Relaxed surfaces of SnCu8 (I4/mmm)

Miller indices refer to the conventional cell with roughly a = 7.8 Å, c = 3.7 Å. A slab's termination, or an adsorbate's site, needn't be the most stable one. Unless it was free, the lattice is the bulk crystal's, which may come from another functional.

A (110) slab (16 Cu and 2 Sn atoms), relaxed in r2SCAN with the first 9 atoms held:
18
Lattice="3.7446 0 0 1.8723 5.4997 0 0 0 23.4028" pbc="T T F"
Cu 0 0 5.981
Cu 1.872 1.837 5.975
Cu 3.745 3.662 5.975
Cu 1.872 0 7.588
Cu 3.745 1.874 7.627
Cu 1.872 3.626 7.627
Sn 0 0 9.513
Cu 1.872 1.917 9.513
Cu 3.745 3.583 9.513
Cu 1.872 0 11.424
Cu 3.745 1.888 11.391
Cu 1.872 3.611 11.391
Cu 0 0 13.112
Cu 1.872 1.808 13.12
Cu 3.745 3.692 13.12
Cu 3.745 1.901 14.806
Cu 1.872 3.599 14.806
Sn 1.872 0 15.255

A (110) slab with H added as an adsorbate (48 Cu, 1 H and 6 Sn atoms), relaxed in r2SCAN with the first 27 atoms held:
55
Lattice="5.6169 5.4997 0 -5.6169 5.4997 0 0 0 23.4028" pbc="T T F"
Sn -3.745 5.5 5.65
Sn 0 5.5 5.65
Sn 3.745 5.5 5.65
Cu 0 1.901 6.096
Cu -1.872 3.599 6.096
Cu 1.872 3.599 6.096
Cu -1.872 7.401 6.096
Cu 1.872 7.401 6.096
Cu 0 9.098 6.096
Cu 0 0 7.786
Cu -3.745 3.688 7.784
Cu 0 3.688 7.784
Cu 3.745 3.688 7.784
Cu -1.872 5.5 7.786
Cu 1.872 5.5 7.786
Cu -3.745 7.311 7.784
Cu 0 7.311 7.784
Cu 3.745 7.311 7.784
Cu 0 1.877 9.513
Cu -1.872 3.623 9.513
Cu 1.872 3.623 9.513
Cu -3.745 5.5 9.473
Cu 0 5.5 9.473
Cu 3.745 5.5 9.473
Cu -1.872 7.376 9.513
Cu 1.872 7.376 9.513
Cu 0 9.123 9.513
Cu -1.869 1.916 11.401
Cu 1.869 1.916 11.401
Cu 0 3.601 11.39
Sn -1.869 5.514 11.387
Sn 1.869 5.514 11.387
Cu -1.877 9.082 11.409
Cu 1.877 9.082 11.409
Sn 0 10.978 11.372
Cu 0 7.427 11.454
Cu 0 1.883 13.207
Cu -1.875 3.634 13.27
Cu 1.875 3.634 13.27
Cu -3.748 5.501 13.309
Cu 0 5.472 13.348
Cu 3.748 5.501 13.309
Cu -1.894 7.375 13.309
Cu 1.894 7.375 13.309
Cu 0 9.152 13.322
Cu -3.734 3.679 14.942
Cu 3.734 3.679 14.942
Cu -1.888 5.493 14.933
Cu 1.888 5.493 14.933
Cu 0 7.327 14.939
Cu 0 0.036 14.964
Cu -1.839 1.842 14.964
Cu 1.839 1.842 14.964
Cu 0 3.637 14.971
H 0 1.871 15.438

A (110) slab with H added as an adsorbate (48 Cu, 1 H and 6 Sn atoms), relaxed in r2SCAN with the first 27 atoms held:
55
Lattice="5.6169 5.4997 0 -5.6169 5.4997 0 0 0 23.4028" pbc="T T F"
Sn -3.745 5.5 5.65
Sn 0 5.5 5.65
Sn 3.745 5.5 5.65
Cu 0 1.901 6.096
Cu -1.872 3.599 6.096
Cu 1.872 3.599 6.096
Cu -1.872 7.401 6.096
Cu 1.872 7.401 6.096
Cu 0 9.098 6.096
Cu 0 0 7.786
Cu -3.745 3.688 7.784
Cu 0 3.688 7.784
Cu 3.745 3.688 7.784
Cu -1.872 5.5 7.786
Cu 1.872 5.5 7.786
Cu -3.745 7.311 7.784
Cu 0 7.311 7.784
Cu 3.745 7.311 7.784
Cu 0 1.877 9.513
Cu -1.872 3.623 9.513
Cu 1.872 3.623 9.513
Cu -3.745 5.5 9.473
Cu 0 5.5 9.473
Cu 3.745 5.5 9.473
Cu -1.872 7.376 9.513
Cu 1.872 7.376 9.513
Cu 0 9.123 9.513
Sn 0 0 11.382
Cu -1.867 1.91 11.412
Cu 1.876 1.912 11.399
Cu -0.002 3.582 11.392
Sn -1.873 5.491 11.368
Sn 1.873 5.509 11.368
Cu 0.002 7.417 11.392
Cu -1.876 9.087 11.399
Cu 1.867 9.089 11.412
Cu 1.864 3.632 13.245
Cu -1.864 7.367 13.245
Cu 0.036 1.869 13.29
Cu -1.87 3.627 13.266
Cu -3.743 5.549 13.324
Cu 0 5.5 13.3
Cu 3.743 5.45 13.324
Cu 1.87 7.372 13.266
Cu -0.036 9.131 13.29
Cu 0 0 14.917
Cu -3.751 3.676 14.901
Cu -0.012 3.668 14.92
Cu -1.865 5.485 14.913
Cu 1.865 5.514 14.913
Cu 0.012 7.331 14.92
Cu 3.751 7.323 14.901
Cu 1.908 1.871 15.007
Cu -1.908 9.129 15.007
H 2.808 2.75 16.06

A (110) slab with H added as an adsorbate (48 Cu, 1 H and 6 Sn atoms), relaxed in r2SCAN with the first 27 atoms held:
55
Lattice="5.6169 5.4997 0 -5.6169 5.4997 0 0 0 23.4028" pbc="T T F"
Sn -3.745 5.5 5.65
Sn 0 5.5 5.65
Sn 3.745 5.5 5.65
Cu 0 1.901 6.096
Cu -1.872 3.599 6.096
Cu 1.872 3.599 6.096
Cu -1.872 7.401 6.096
Cu 1.872 7.401 6.096
Cu 0 9.098 6.096
Cu 0 0 7.786
Cu -3.745 3.688 7.784
Cu 0 3.688 7.784
Cu 3.745 3.688 7.784
Cu -1.872 5.5 7.786
Cu 1.872 5.5 7.786
Cu -3.745 7.311 7.784
Cu 0 7.311 7.784
Cu 3.745 7.311 7.784
Cu 0 1.877 9.513
Cu -1.872 3.623 9.513
Cu 1.872 3.623 9.513
Cu -3.745 5.5 9.473
Cu 0 5.5 9.473
Cu 3.745 5.5 9.473
Cu -1.872 7.376 9.513
Cu 1.872 7.376 9.513
Cu 0 9.123 9.513
Sn 0 0 11.378
Cu -1.874 1.919 11.398
Cu 1.874 1.919 11.398
Cu 0 3.587 11.404
Sn -1.873 5.5 11.395
Sn 1.873 5.5 11.395
Cu 0 7.412 11.404
Cu -1.874 9.081 11.398
Cu 1.874 9.081 11.398
Cu 0 1.861 13.266
Cu -1.885 3.615 13.303
Cu 1.885 3.615 13.303
Cu -3.762 5.5 13.309
Cu 0 5.5 13.31
Cu 3.762 5.5 13.309
Cu -1.885 7.384 13.303
Cu 1.885 7.384 13.303
Cu 0 9.138 13.266
Cu 0 3.665 14.922
Cu -1.873 5.5 14.918
Cu 1.873 5.5 14.918
Cu 0 7.334 14.922
Cu 0 0 15.016
Cu -1.851 1.815 14.963
Cu 1.851 1.815 14.963
Cu -1.851 9.184 14.963
Cu 1.851 9.184 14.963
H 0 0 16.524

A (110) slab with S added as an adsorbate (48 Cu, 1 S and 6 Sn atoms), relaxed in r2SCAN with the first 27 atoms held:
55
Lattice="5.6169 5.4997 0 -5.6169 5.4997 0 0 0 23.4028" pbc="T T F"
Sn -3.745 5.5 5.65
Sn 0 5.5 5.65
Sn 3.745 5.5 5.65
Cu 0 1.901 6.096
Cu -1.872 3.599 6.096
Cu 1.872 3.599 6.096
Cu -1.872 7.401 6.096
Cu 1.872 7.401 6.096
Cu 0 9.098 6.096
Cu 0 0 7.786
Cu -3.745 3.688 7.784
Cu 0 3.688 7.784
Cu 3.745 3.688 7.784
Cu -1.872 5.5 7.786
Cu 1.872 5.5 7.786
Cu -3.745 7.311 7.784
Cu 0 7.311 7.784
Cu 3.745 7.311 7.784
Cu 0 1.877 9.513
Cu -1.872 3.623 9.513
Cu 1.872 3.623 9.513
Cu -3.745 5.5 9.473
Cu 0 5.5 9.473
Cu 3.745 5.5 9.473
Cu -1.872 7.376 9.513
Cu 1.872 7.376 9.513
Cu 0 9.123 9.513
Cu -1.872 1.915 11.385
Cu 1.872 1.913 11.419
Cu -0.001 3.585 11.385
Sn -1.87 5.5 11.379
Sn 1.872 5.5 11.434
Sn 5.614 5.5 11.379
Cu -0.001 7.415 11.385
Cu -1.872 9.084 11.385
Cu 1.872 9.087 11.419
Cu 0.006 1.864 13.275
Cu -1.878 3.636 13.275
Cu 1.872 3.601 13.29
Cu -3.745 5.5 13.295
Cu -0.041 5.5 13.333
Cu 3.786 5.5 13.333
Cu -1.878 7.364 13.275
Cu 1.872 7.398 13.29
Cu 0.006 9.135 13.275
Cu 0.003 3.666 14.916
Cu 3.741 3.666 14.916
Cu 1.872 5.5 14.921
Cu 0.003 7.333 14.916
Cu 3.741 7.333 14.916
Cu 1.872 1.885 15.017
Cu -1.83 5.5 15.033
Cu 5.574 5.5 15.033
Cu 1.872 9.114 15.017
S -3.745 5.5 16.262

A (301) slab (32 Cu and 4 Sn atoms), relaxed in r2SCAN:
36
Lattice="7.7777 0 0 3.8889 6.8318 0 0 0 20.7754" pbc="T T F"
Sn 3.889 0.689 6.827
Cu 2.509 2.977 7.224
Cu 5.269 2.977 7.224
Cu 3.889 5.311 7.243
Cu 1.255 0.702 7.294
Cu 6.522 0.702 7.294
Cu 7.778 2.972 7.279
Cu 6.479 5.208 7.283
Cu 9.077 5.208 7.283
Cu 7.778 1.532 9.275
Sn 3.889 3.734 9.342
Cu 6.543 3.77 9.328
Cu 9.012 3.77 9.328
Cu 5.263 6.056 9.301
Cu 10.292 6.056 9.301
Cu 2.586 1.412 9.375
Cu 5.192 1.412 9.375
Cu 7.778 6.042 9.362
Sn 7.778 0.019 11.434
Cu 6.475 2.341 11.4
Cu 9.081 2.341 11.4
Cu 7.778 4.542 11.414
Cu 6.543 6.815 11.447
Cu 9.012 6.815 11.447
Cu 3.889 2.221 11.501
Cu 5.263 4.529 11.474
Cu 10.292 4.529 11.474
Cu 3.889 0.781 13.496
Cu 2.634 3.052 13.482
Cu 5.144 3.052 13.482
Cu 3.889 5.274 13.532
Cu 6.479 5.377 13.493
Cu 9.077 5.377 13.493
Cu 1.38 0.776 13.551
Cu 6.398 0.776 13.551
Sn 7.778 3.064 13.948

A (301) slab with H added as an adsorbate (32 Cu, 1 H and 4 Sn atoms), relaxed in r2SCAN with the first 18 atoms held:
37
Lattice="7.7777 0 0 3.8889 6.8318 0 0 0 20.7754" pbc="T T F"
Sn 3.889 0.689 5.577
Cu 1.255 0.702 6.044
Cu 6.522 0.702 6.044
Cu 2.509 2.977 5.974
Cu 5.269 2.977 5.974
Cu 7.778 2.972 6.029
Cu 6.479 5.208 6.033
Cu 9.077 5.208 6.033
Cu 3.889 5.311 5.993
Cu 7.778 1.532 8.025
Cu 2.586 1.412 8.125
Cu 5.192 1.412 8.125
Sn 3.889 3.734 8.092
Cu 6.543 3.77 8.078
Cu 9.012 3.77 8.078
Cu 7.778 6.042 8.112
Cu 5.263 6.056 8.051
Cu 10.292 6.056 8.051
Cu 6.464 2.334 10.141
Sn 7.774 0.016 10.188
Cu 9.083 2.319 10.172
Cu 5.261 4.523 10.218
Cu 7.764 4.544 10.184
Cu 6.538 6.809 10.195
Cu 9.006 6.81 10.197
Cu 3.878 2.215 10.25
Cu 10.309 4.525 10.255
Cu 3.888 0.783 12.241
Cu 2.632 3.035 12.245
Cu 5.133 3.025 12.227
Cu 9.069 5.38 12.245
Cu 6.372 0.779 12.292
Cu 3.874 5.272 12.337
Cu 6.471 5.371 12.3
Cu 1.366 0.763 12.374
Sn 7.774 3.062 12.664
H 5.162 6.071 13.176

A (301) slab with H added as an adsorbate (32 Cu, 1 H and 4 Sn atoms), relaxed in r2SCAN with the first 18 atoms held:
37
Lattice="7.7777 0 0 3.8889 6.8318 0 0 0 20.7754" pbc="T T F"
Sn 3.889 0.689 5.577
Cu 1.255 0.702 6.044
Cu 6.522 0.702 6.044
Cu 2.509 2.977 5.974
Cu 5.269 2.977 5.974
Cu 7.778 2.972 6.029
Cu 6.479 5.208 6.033
Cu 9.077 5.208 6.033
Cu 3.889 5.311 5.993
Cu 7.778 1.532 8.025
Cu 2.586 1.412 8.125
Cu 5.192 1.412 8.125
Sn 3.889 3.734 8.092
Cu 6.543 3.77 8.078
Cu 9.012 3.77 8.078
Cu 7.778 6.042 8.112
Cu 5.263 6.056 8.051
Cu 10.292 6.056 8.051
Cu 6.466 2.332 10.129
Sn 0.012 0.019 10.213
Cu 9.091 2.322 10.168
Cu 5.269 4.532 10.24
Cu 7.771 4.543 10.183
Cu 10.289 4.526 10.213
Cu 6.546 6.805 10.167
Cu 9.01 6.815 10.215
Cu 3.885 2.203 10.266
Cu 5.134 3.037 12.234
Cu 2.628 3.066 12.233
Cu 9.096 5.362 12.245
Cu 3.872 0.765 12.292
Cu 6.383 0.772 12.304
Cu 3.866 5.252 12.291
Cu 6.467 5.373 12.297
Cu 1.357 0.772 12.382
Sn 7.773 3.057 12.672
H 6.503 6.821 13.217

A (301) slab with H added as an adsorbate (32 Cu, 1 H and 4 Sn atoms), relaxed in r2SCAN with the first 18 atoms held:
37
Lattice="7.7777 0 0 3.8889 6.8318 0 0 0 20.7754" pbc="T T F"
Sn 3.889 0.689 5.577
Cu 1.255 0.702 6.044
Cu 6.522 0.702 6.044
Cu 2.509 2.977 5.974
Cu 5.269 2.977 5.974
Cu 7.778 2.972 6.029
Cu 6.479 5.208 6.033
Cu 9.077 5.208 6.033
Cu 3.889 5.311 5.993
Cu 7.778 1.532 8.025
Cu 2.586 1.412 8.125
Cu 5.192 1.412 8.125
Sn 3.889 3.734 8.092
Cu 6.543 3.77 8.078
Cu 9.012 3.77 8.078
Cu 7.778 6.042 8.112
Cu 5.263 6.056 8.051
Cu 10.292 6.056 8.051
Sn 7.778 0.007 10.149
Cu 7.778 4.539 10.149
Cu 3.889 2.216 10.25
Cu 6.475 2.315 10.173
Cu 9.08 2.315 10.173
Cu 5.258 4.52 10.246
Cu 10.298 4.52 10.246
Cu 6.531 6.821 10.218
Cu 9.024 6.821 10.218
Cu 2.632 3.017 12.243
Cu 5.146 3.017 12.243
Cu 6.494 5.373 12.241
Cu 9.061 5.373 12.241
Cu 3.889 0.772 12.253
Cu 3.889 5.258 12.32
Cu 1.347 0.737 12.379
Cu 6.431 0.737 12.379
Sn 7.778 3.091 12.657
H 3.889 6.741 13.161

A (301) slab with S added as an adsorbate (32 Cu, 1 S and 4 Sn atoms), relaxed in r2SCAN with the first 18 atoms held:
37
Lattice="7.7777 0 0 3.8889 6.8318 0 0 0 20.7754" pbc="T T F"
Sn 3.889 0.689 5.577
Cu 1.255 0.702 6.044
Cu 6.522 0.702 6.044
Cu 2.509 2.977 5.974
Cu 5.269 2.977 5.974
Cu 7.778 2.972 6.029
Cu 6.479 5.208 6.033
Cu 9.077 5.208 6.033
Cu 3.889 5.311 5.993
Cu 7.778 1.532 8.025
Cu 2.586 1.412 8.125
Cu 5.192 1.412 8.125
Sn 3.889 3.734 8.092
Cu 6.543 3.77 8.078
Cu 9.012 3.77 8.078
Cu 7.778 6.042 8.112
Cu 5.263 6.056 8.051
Cu 10.292 6.056 8.051
Cu 9.089 2.335 10.143
Sn 7.772 0.012 10.196
Cu 3.889 2.217 10.246
Cu 6.464 2.299 10.164
Cu 5.252 4.525 10.23
Cu 7.803 4.549 10.174
Cu 10.296 4.527 10.239
Cu 6.542 6.817 10.19
Cu 9.015 6.806 10.207
Cu 3.875 0.786 12.24
Cu 2.641 3.019 12.236
Cu 5.151 3.015 12.206
Cu 6.504 5.388 12.206
Cu 1.407 0.783 12.298
Cu 4.011 5.206 12.341
Cu 9.019 5.353 12.326
Cu 6.389 0.837 12.405
Sn 7.768 3.07 12.611
S 10.452 6.021 13.882

A (301) slab with S added as an adsorbate (32 Cu, 1 S and 4 Sn atoms), relaxed in r2SCAN with the first 18 atoms held:
37
Lattice="7.7777 0 0 3.8889 6.8318 0 0 0 20.7754" pbc="T T F"
Sn 3.889 0.689 5.577
Cu 1.255 0.702 6.044
Cu 6.522 0.702 6.044
Cu 2.509 2.977 5.974
Cu 5.269 2.977 5.974
Cu 7.778 2.972 6.029
Cu 6.479 5.208 6.033
Cu 9.077 5.208 6.033
Cu 3.889 5.311 5.993
Cu 7.778 1.532 8.025
Cu 2.586 1.412 8.125
Cu 5.192 1.412 8.125
Sn 3.889 3.734 8.092
Cu 6.543 3.77 8.078
Cu 9.012 3.77 8.078
Cu 7.778 6.042 8.112
Cu 5.263 6.056 8.051
Cu 10.292 6.056 8.051
Cu 6.451 2.325 10.11
Sn 0.02 0.017 10.195
Cu 3.881 2.197 10.248
Cu 9.089 2.313 10.156
Cu 5.273 4.538 10.217
Cu 7.764 4.54 10.174
Cu 10.282 4.524 10.231
Cu 6.552 6.804 10.223
Cu 9.012 6.813 10.208
Cu 5.138 3.041 12.193
Cu 2.62 3.065 12.231
Cu 3.931 0.815 12.314
Cu 6.401 0.771 12.273
Cu 3.841 5.241 12.279
Cu 6.432 5.295 12.317
Cu 9.084 5.364 12.258
Cu 1.295 0.784 12.403
Sn 7.762 3.051 12.619
S 6.573 6.809 13.919

A (301) slab with S added as an adsorbate (32 Cu, 1 S and 4 Sn atoms), relaxed in r2SCAN with the first 18 atoms held:
37
Lattice="7.7777 0 0 3.8889 6.8318 0 0 0 20.7754" pbc="T T F"
Sn 3.889 0.689 5.577
Cu 1.255 0.702 6.044
Cu 6.522 0.702 6.044
Cu 2.509 2.977 5.974
Cu 5.269 2.977 5.974
Cu 7.778 2.972 6.029
Cu 6.479 5.208 6.033
Cu 9.077 5.208 6.033
Cu 3.889 5.311 5.993
Cu 7.778 1.532 8.025
Cu 2.586 1.412 8.125
Cu 5.192 1.412 8.125
Sn 3.889 3.734 8.092
Cu 6.543 3.77 8.078
Cu 9.012 3.77 8.078
Cu 7.778 6.042 8.112
Cu 5.263 6.056 8.051
Cu 10.292 6.056 8.051
Cu 3.889 2.209 10.237
Cu 6.483 2.298 10.168
Cu 9.072 2.298 10.168
Cu 5.268 4.512 10.228
Cu 10.287 4.512 10.228
Cu 7.778 4.562 10.152
Sn 3.889 6.825 10.213
Cu 6.526 6.822 10.207
Cu 9.03 6.822 10.207
Cu 3.889 0.758 12.232
Cu 2.622 2.966 12.21
Cu 5.156 2.966 12.21
Cu 6.486 5.388 12.246
Cu 9.07 5.388 12.246
Cu 3.889 5.091 12.308
Cu 1.392 0.768 12.443
Cu 6.386 0.768 12.443
Sn 7.778 3.117 12.605
S 3.889 6.59 13.902
